Relaxed crystal structures

BaPb2P2 (P63/mmc), relaxed in r2SCAN+rVV10:
{"group": "P6_3/mmc", "cell": {"a": 4.209, "c": 21.605}, "sites": [["Ba", "2a", 0, 0, 0], ["Pb", "4f", "1/3", "2/3", 0.1598], ["P", "4f", "1/3", "2/3", 0.5956]]}

BaPb3Se4 (Pm-3m), relaxed in r2SCAN+rVV10:
{"group": "Pm-3m", "cell": {"a": 6.271}, "sites": [["Ba", "1a", 0, 0, 0], ["Pb", "3c", 0, 0.5, 0.5], ["Se", "1b", 0.5, 0.5, 0.5], ["Se", "3d", 0.5, 0, 0]]}

BaPb4Se5 (I4/m), relaxed in r2SCAN+rVV10:
{"group": "I4/m", "cell": {"a": 9.87, "c": 6.252}, "sites": [["Ba", "2a", 0, 0, 0], ["Pb", "8h", 0.1981, 0.4011, 0], ["Se", "2b", 0, 0, 0.5], ["Se", "8h", 0.3101, 0.102, 0]]}

BaPb4Se5 (I4/mmm), relaxed in r2SCAN+rVV10:
{"group": "I4/mmm", "cell": {"a": 4.422, "c": 31.242}, "sites": [["Ba", "2a", 0, 0, 0], ["Pb", "4e", 0, 0, 0.2006], ["Pb", "4e", 0, 0, 0.3974], ["Se", "2b", 0, 0, 0.5], ["Se", "4e", 0, 0, 0.1041], ["Se", "4e", 0, 0, 0.3004]]}

BaPb3S4 (Pm-3m), relaxed in r2SCAN+rVV10:
{"group": "Pm-3m", "cell": {"a": 6.063}, "sites": [["Ba", "1a", 0, 0, 0], ["Pb", "3c", 0, 0.5, 0.5], ["S", "1b", 0.5, 0.5, 0.5], ["S", "3d", 0.5, 0, 0]]}

BaPb3S4 (I4/mmm), relaxed in r2SCAN+rVV10:
{"group": "I4/mmm", "cell": {"a": 6.065, "c": 12.11}, "sites": [["Ba", "2a", 0, 0, 0], ["Pb", "2b", 0, 0, 0.5], ["Pb", "4d", 0, 0.5, 0.25], ["S", "4c", 0, 0.5, 0], ["S", "4e", 0, 0, 0.2568]]}

BaPb3Se4 (I4/mmm), relaxed in r2SCAN+rVV10:
{"group": "I4/mmm", "cell": {"a": 6.271, "c": 12.536}, "sites": [["Ba", "2a", 0, 0, 0], ["Pb", "2b", 0, 0, 0.5], ["Pb", "4d", 0, 0.5, 0.25], ["Se", "4c", 0, 0.5, 0], ["Se", "4e", 0, 0, 0.2571]]}

BaCuP (P63/mmc), relaxed in r2SCAN+rVV10:
{"group": "P6_3/mmc", "cell": {"a": 4.167, "c": 9.173}, "sites": [["Ba", "2a", 0, 0, 0], ["Cu", "2c", "1/3", "2/3", 0.25], ["P", "2d", "1/3", "2/3", 0.75]]}
